Relaxed structures: amorphous Hf59Ta34Ba7 oxide

A learned potential made each cell by melting and quenching, and DFT then relaxed it at 0 K.

A cell of the glass, with its volume free (Ba2Hf19O70Ta12), relaxed in r2SCAN+rVV10:
103
Lattice="11.041 0 0 0 11.041 0 0 0 11.041" pbc="T T T"
O 0.542 6.399 0.077
O 9.111 4.758 0.256
Ta 3.903 3.885 0.53
O 7.445 6.667 0.503
Hf 1.228 1.755 0.595
O 7.631 9.885 0.752
O 3.574 2.061 0.918
O 5.941 3.892 0.854
O 9.62 8.232 0.905
O 10.556 0.094 1.015
O 4.112 10.552 1.048
Ta 4.345 8.751 1.199
Hf 7.021 2.106 1.309
O 1.836 3.762 1.268
O 2.797 7.739 1.513
Hf 1.891 5.912 1.579
Ta 7.821 8.271 1.847
O 3.964 5.216 1.949
Ta 7.528 5.197 1.945
O 10.849 2.416 2.075
O 5.9 8.204 2.125
O 8.056 3.451 2.351
O 5.726 1.242 2.492
O 8.367 0.918 2.577
O 1.75 1.044 2.561
O 0.188 6.464 2.61
Hf 3.817 0.748 2.656
Ta 10.151 0.694 2.784
O 8.471 6.572 2.788
O 6.207 5.323 3.25
O 3.875 9.579 3.329
O 8.301 9.226 3.389
Hf 1.307 2.957 3.499
O 3.457 2.85 3.563
O 2.105 5.056 3.584
Hf 4.374 4.886 3.892
O 10.476 10.301 4.175
O 10.665 1.696 4.434
Ta 0.534 6.081 4.356
O 10.932 4.192 4.541
O 1.742 7.578 4.625
Ba 6.738 0.082 4.667
O 4.245 0.711 4.8
O 4.345 6.876 4.764
O 5.455 3.305 4.923
Ta 3.189 8.745 4.857
Hf 9.186 8.711 5.148
O 10.056 6.861 5.211
O 7.153 7.932 5.223
O 1.865 1.957 5.292
O 2.174 10.133 5.49
O 7.961 2.171 5.601
Ta 3.813 2.324 5.618
O 3.389 4.372 5.654
Hf 0.519 0.201 5.782
Hf 9.735 2.997 5.805
Ta 5.761 7.235 6.143
O 8.537 4.66 6.156
Hf 6.787 3.57 6.449
O 4.386 8.809 6.423
O 0.935 5.633 6.469
O 8.385 10.109 6.452
O 10.786 9.451 6.624
O 5.956 5.428 6.677
O 10.487 1.533 6.974
O 8.872 7.712 7.128
O 5.188 2.161 7.221
Ta 2.489 4.877 7.234
Hf 9.839 5.919 7.239
O 2.778 2.817 7.454
O 1.324 0.434 7.827
O 10.304 3.817 7.789
O 6.061 7.785 7.939
O 3.363 6.289 8.009
Ta 9.362 9.363 7.963
O 6.125 10.602 8.214
O 7.572 2.984 8.323
Hf 0.802 2.446 8.36
Hf 4.786 9.245 8.54
O 1.498 4.538 8.826
O 10.908 6.809 8.77
O 8.678 5.523 8.937
O 3.595 10.886 8.857
Hf 7.142 1.09 8.985
Hf 4.081 1.862 9.044
O 2.447 8.503 9.112
O 8.719 10.892 9.121
O 10.902 9.698 9.333
Ta 1.721 10.267 9.266
Ba 5.972 5.884 9.544
Hf 1.757 6.574 9.521
O 8.778 8.363 9.582
Hf 9.129 3.553 9.701
O 4.367 3.756 9.717
O 2.21 2.056 9.814
O 10.807 2.423 10.092
O 5.677 1.425 10.233
O 4.862 8.41 10.431
Hf 9.589 6.659 10.519
O 8.178 1.984 10.654
O 3.006 5.603 10.807
Hf 9.385 9.961 10.881
O 1.721 10.869 10.973

A cell of the glass, with its volume free (Ba3Hf19O66Ta10), relaxed in r2SCAN+rVV10:
98
Lattice="10.9425 0 0 0 10.9425 0 0 0 10.9425" pbc="T T T"
O 9.994 1.478 0.051
O 4.346 0.53 0.158
O 8.021 4.173 0.243
O 3.237 9.232 0.224
O 7.282 1.439 0.785
O 4.643 5.992 0.906
O 8.02 9.722 0.869
O 0.204 9.798 0.933
O 2.615 4.392 0.992
Hf 9.001 2.862 1.306
Hf 3.58 7.583 1.449
O 2.069 0.497 1.502
O 1.481 6.995 1.495
O 10.852 3.784 1.727
Ta 3.818 10.496 1.84
O 5.87 4.214 1.914
Hf 1.716 2.599 1.975
O 9.765 7.904 1.987
O 5.013 8.954 2.057
Ta 7.436 10.789 2.259
Ta 3.987 4.695 2.406
O 3.694 2.531 2.478
O 5.549 0.504 2.582
Hf 0.548 5.572 2.592
Hf 0.714 8.733 2.568
O 8.882 0.875 2.676
O 2.67 8.997 2.687
O 8.449 3.538 3.052
O 3.735 6.39 3.196
O 1.946 4.377 3.323
Hf 8.434 7.576 3.48
O 0.87 1.596 3.602
O 6.905 6.392 3.58
O 7.531 9.4 3.569
O 3.43 0.112 3.703
O 9.68 5.831 3.679
Hf 6.808 4.311 3.754
O 0.878 7.158 4.038
Ta 4.763 1.809 4.078
O 4.726 3.971 4.183
O 6.579 2.293 4.309
O 0.688 9.793 4.323
Ta 1.841 0.55 4.824
Ba 5.137 8.627 4.939
Ba 9.309 1.748 5.046
O 3.145 1.968 5.267
O 5.169 0.445 5.424
O 9.063 7.695 5.418
O 10.594 4.025 5.459
O 7.868 4.656 5.608
Ta 9.744 5.607 5.623
Hf 1.251 8.146 5.781
Ba 2.221 4.249 5.876
O 0.709 1.171 6.248
O 7.524 10.316 6.253
O 2.119 10.057 6.363
O 2.963 7.387 6.464
O 0.33 6.378 6.583
O 4.483 4.961 7.043
Hf 8.72 9.012 7.047
Hf 6.095 0.47 7.119
O 6.339 2.694 7.102
O 10.898 8.873 7.214
O 9.629 0.056 7.341
O 7.01 7.769 7.368
Ta 7.686 4.078 7.467
O 9.096 5.555 7.588
O 5.22 9.691 7.719
Ta 0.678 10.74 7.65
O 8.976 2.852 7.931
Hf 3.699 6.423 8.131
O 2.769 3.132 8.332
Hf 4.724 3.39 8.35
O 4.752 1.109 8.646
O 0.446 1.413 8.747
Hf 10.794 6.014 8.712
O 6.589 4.777 8.759
O 1.897 6.01 8.813
O 7.36 0.888 8.933
Hf 9.393 1.215 9.055
Ta 6.501 8.303 9.114
O 8.332 9.021 9.099
O 2.055 10.485 9.088
O 4.47 7.908 9.224
Hf 4.006 10.044 9.407
O 0.117 4.344 9.608
O 4.143 4.938 9.622
O 10.461 10.26 9.557
Hf 2.074 4.077 9.936
O 10.235 7.215 10.094
O 5.989 9.952 10.127
O 5.617 2.975 10.238
O 6.799 6.907 10.315
Ta 6.047 1.126 10.354
Hf 0.924 0.436 10.688
Hf 6.191 4.978 10.846
O 1.663 2.333 10.893
Hf 9.615 8.897 10.866

A cell of the glass, with its volume free (Ba2Hf19O70Ta12), relaxed in r2SCAN+rVV10:
103
Lattice="11.0758 0 0 0 11.0758 0 0 0 11.0758" pbc="T T T"
Ta 2.412 0.419 0.202
O 4.686 7.402 0.188
Ba 8.323 10.66 0.301
O 7.555 2.207 0.377
O 10.362 6.53 0.364
Hf 5.454 2.156 0.451
Hf 3.214 6.066 0.541
O 5.701 0.194 0.692
O 3.472 1.836 0.781
Hf 4.985 9.418 0.826
O 7.257 6.135 0.995
O 4.402 4.692 1.27
O 3.084 10.032 1.438
O 1.142 0.488 1.576
O 0.483 8.876 1.635
O 1.635 5.394 1.678
O 8.582 8.431 1.927
O 9.012 4.338 2.034
Hf 9.012 6.459 2.011
O 9.432 1.422 2.189
Ta 8.08 2.754 2.159
Ba 0.618 2.956 2.156
O 3.047 7.42 2.236
O 6.07 2.95 2.325
O 5.8 8.552 2.508
O 7.596 10.621 2.899
Hf 1.755 10.089 3.041
Hf 4.793 4.311 3.162
O 10.718 6.095 3.213
Ta 1.645 6.435 3.294
Ta 7.512 8.804 3.56
O 3.273 3.135 3.758
O 3.728 9.626 3.795
O 5.971 5.788 3.944
O 8.429 7.019 3.906
Hf 4.463 7.651 3.877
O 3.365 5.794 4.025
O 1.373 8.218 4.025
O 10.978 10.802 4.048
Hf 9.026 0.427 4.052
O 7.952 2.267 4.066
O 2.396 0.692 4.284
O 10.43 2.115 4.83
O 8.359 4.569 4.815
O 6.157 8.104 4.973
Hf 9.855 6.121 5.126
O 8.379 9.681 5.055
O 1.08 5.989 5.229
O 5.283 3.807 5.269
Hf 0.817 0.85 5.509
Ta 3.58 2.92 5.618
Hf 3.691 10.505 5.592
Ta 6.712 5.218 5.69
O 3.625 8.082 5.721
Ta 9.01 2.954 5.911
O 1.708 10.012 5.852
O 8.518 0.976 6.004
O 1.64 2.844 6.023
O 4.12 1.309 6.25
O 10.398 4.411 6.152
O 10.473 7.72 6.185
Hf 1.451 7.973 6.162
O 5.711 10.267 6.219
O 8.16 6.38 6.534
O 5.429 6.17 6.804
O 7.228 3.626 6.878
Hf 1.233 4.708 6.921
Hf 5.355 8.337 6.93
Hf 7.58 10.584 7.009
O 3.4 4.201 7.142
O 0.444 0.662 7.541
O 2.281 6.45 7.468
O 3.682 9.773 7.596
O 9.464 9.751 7.633
O 9.453 2.576 7.769
O 7.136 8.652 7.777
Hf 9.044 7.654 7.875
O 1.182 8.897 8.047
Ta 4.005 5.652 8.341
O 7.389 0.727 8.532
O 10.532 6.427 8.451
O 0.5 4.149 8.626
O 4.219 7.629 8.646
Ta 10.913 10.339 8.704
Hf 7.335 2.743 8.775
Ta 2.86 8.975 9.086
Hf 11.052 2.298 9.242
O 5.644 5.65 9.38
O 8.34 4.197 9.613
O 8.231 6.822 9.563
O 5.573 2.742 9.654
O 10.128 0.55 9.806
O 3.053 5.12 9.818
O 1.671 1.454 9.853
Hf 9.999 5.139 9.871
O 10.038 8.879 9.928
O 1.253 9.928 10.21
O 3.757 10.205 10.199
O 2.015 7.524 10.435
Ta 6.589 6.905 10.532
O 6.588 8.809 10.705
O 10.666 3.398 10.831
Ta 0.32 8.168 11.06

A cell of the glass, with its volume free (Ba2Hf19O65Ta10), relaxed in r2SCAN+rVV10:
96
Lattice="10.7534 0 0 0 10.7534 0 0 0 10.7534" pbc="T T T"
O 1.195 6.782 0.226
O 5.646 9.042 0.164
Ta 3.233 6.452 0.282
O 0.595 10.143 0.49
O 5.048 5.487 0.668
O 4.082 2.802 0.856
Ta 7.161 9.525 1.17
Hf 5.736 3.66 1.426
O 2.447 4.964 1.374
O 9.085 9.568 1.362
O 8.768 3.443 1.612
O 9.635 6.76 1.646
O 9.908 1.162 1.738
Hf 0.437 5.369 1.654
O 7.191 7.647 1.711
O 3.55 7.321 2.143
O 2.42 1.088 2.281
Hf 2.807 3.095 2.39
O 0.783 3.425 2.395
Hf 0 10.227 2.543
O 6.609 10.551 2.54
O 6.954 5.092 2.621
O 6.288 2.398 2.944
Ta 8.423 6.31 2.964
Hf 9.794 2.733 3.142
O 4.447 4.252 3.056
O 1.296 6.415 3.326
O 1.674 9.299 3.253
O 9.726 4.921 3.454
Ta 2.743 7.66 3.789
O 0.373 0.954 3.986
Hf 2.605 0.366 4.098
Ta 6.701 1.059 4.118
Hf 5.576 5.47 4.148
O 9.549 9.731 4.113
O 8.538 1.449 4.236
O 7.047 7.021 4.339
O 2.889 2.486 4.438
O 9.478 7.19 4.428
O 4.627 0.665 4.454
O 4.181 6.708 4.694
O 3.411 9.25 5.029
O 6.58 9.828 5.02
Hf 0.207 6.015 5.101
Hf 8.201 8.616 5.223
O 0.499 4.022 5.317
O 1.797 7.19 5.61
Ta 10.373 0.064 5.682
O 5.488 4.174 5.66
Ta 4.189 2.569 5.85
O 8.578 3.701 5.778
O 1.591 0.063 5.934
O 6.244 1.849 5.861
Hf 4.989 10.185 6.221
O 10.731 9.061 6.423
O 8.612 10.35 6.486
O 10.355 1.653 6.769
Ta 10.235 3.533 6.837
Hf 1.982 8.931 6.807
O 3.914 0.989 6.919
O 3.169 3.588 6.919
O 10.231 5.788 7.034
Hf 7.085 3.506 7.083
O 8.103 7.917 7.058
Ba 4.151 5.956 7.401
O 4.092 8.78 7.419
O 6.769 5.465 7.562
O 6.151 10.314 8.044
O 7.679 1.755 8.175
O 0.774 3.812 8.207
O 5.361 2.874 8.319
O 8.836 4.107 8.311
Hf 8.458 6.305 8.322
O 1.674 7.418 8.254
Hf 8.045 9.602 8.286
O 2.094 9.897 8.698
Hf 0.785 5.66 9.024
Ba 2.582 2.181 9.146
O 9.91 9.878 9.156
Ta 6.162 1.477 9.255
O 10.099 7.141 9.299
O 7.531 7.942 9.417
Hf 4.112 9.309 9.426
O 2.738 5.288 9.542
O 4.65 7.176 9.652
O 4.571 0.508 9.813
Hf 0.857 8.588 9.812
O 9.895 1.962 9.93
O 7.713 5.439 10.233
O 7.689 -0.001 10.328
Hf 8.797 3.647 10.402
O 10.554 4.635 10.587
Ta 9.687 0.31 10.697
O 6.811 2.66 10.673
Hf 6.377 6.873 10.71
O 2.814 8.443 10.671

A cell of the glass, with its volume free (Ba2Hf19O70Ta12), relaxed in r2SCAN+rVV10:
103
Lattice="11.1151 0 0 0 11.1151 0 0 0 11.1151" pbc="T T T"
Hf 5.405 2.365 0.244
O 9.791 8.981 0.671
O 7.329 2.139 0.813
Ta 5.088 10.342 0.83
O 5.092 7.016 1.041
O 3.317 4.352 1.088
O 9.451 0.288 1.201
O 1.533 2.263 1.161
Ta 9.304 6.848 1.201
O 6.913 10.153 1.215
O 0.743 10.845 1.298
O 9.648 2.895 1.369
O 4.68 0.939 1.636
Ta 11.014 1.576 1.76
O 8.536 5.326 1.913
O 10.895 7.09 2.13
Hf 0.733 8.881 2.108
Ta 8.567 9.872 2.133
O 5.71 3.556 2.164
O 2.459 7.827 2.242
Hf 7.822 3.46 2.375
O 8.185 7.956 2.383
O 4.519 9.518 2.495
Ta 4.266 7.599 2.618
Ta 4.04 4.204 2.776
O 0.252 4.509 3.353
O 10.164 9.516 3.352
Ba 3.265 0.433 3.645
O 0.106 1.251 3.598
O 3.95 5.88 3.562
O 5.914 7.526 3.677
O 7.882 10.705 3.662
O 1.439 9.834 3.758
O 8.003 2.298 3.884
O 3.393 3.004 3.979
O 7.259 4.664 4.197
Ta 7.282 6.599 4.545
Hf 11.084 10.689 4.756
O 9.276 6.303 4.924
Ta 10.93 5.042 4.951
O 5.399 10.638 5.244
O 7.865 8.309 5.411
O 3.35 8.774 5.432
O 0.484 6.869 5.51
Hf 7.369 10.334 5.497
Hf 7.755 3.151 5.677
O 9.755 3.612 5.71
O 6.32 6.159 6.034
O 9.457 10.094 5.969
O 1.079 4.14 6.119
Hf 9.843 8.004 6.079
O 2.75 0.232 6.348
O 8.061 1.135 6.261
O 0.614 9.357 6.348
Hf 2.001 7.763 6.492
O 10.943 0.909 6.553
Ba 3.468 3.012 6.629
O 3.278 6.244 6.645
Ta 4.268 10.012 6.636
O 6.093 3.026 6.886
Hf 10.967 3.034 7.308
O 5.305 8.572 7.357
O 7.985 4.472 7.501
Hf 5.011 6.591 7.451
O 7.65 10.205 7.631
Ta 9.231 0.274 7.676
O 5.029 0.2 7.839
O 9.462 7.29 7.807
Hf 1.354 11.002 7.777
O 2.738 9.289 8.115
O 1.423 2.008 8.163
O 4.637 4.604 8.32
O 9.443 2.103 8.354
O 10.554 4.727 8.38
O 1.355 7.276 8.438
Ta 6.502 3.886 8.611
O 10.64 10.348 8.601
O 6.667 6.124 8.814
Hf 8.766 5.829 9.032
Hf 6.476 11.003 9.122
O 6.68 2.1 9.416
O 4.277 6.992 9.436
Hf 0.709 5.779 9.569
O 8.537 0.227 9.691
O 1.789 4.12 9.69
O 1.705 0.068 9.795
Ta 2.557 8.281 9.904
O 8.228 4.06 9.966
O 6.114 9.275 10.147
Hf 1.811 2.04 10.249
O 3.72 2.653 10.181
Hf 3.675 4.849 10.245
Hf 6.091 7.344 10.437
O 5.136 0.498 10.493
Hf 8.794 2.197 10.514
O 10.811 1.544 10.612
O 5.649 4.332 10.591
O 10.235 6.109 10.642
O 2.304 6.473 10.698
O 8.02 7.029 10.713
Hf 10.743 10.482 10.695
O 1.007 8.798 10.837
O 3.691 9.271 11.028
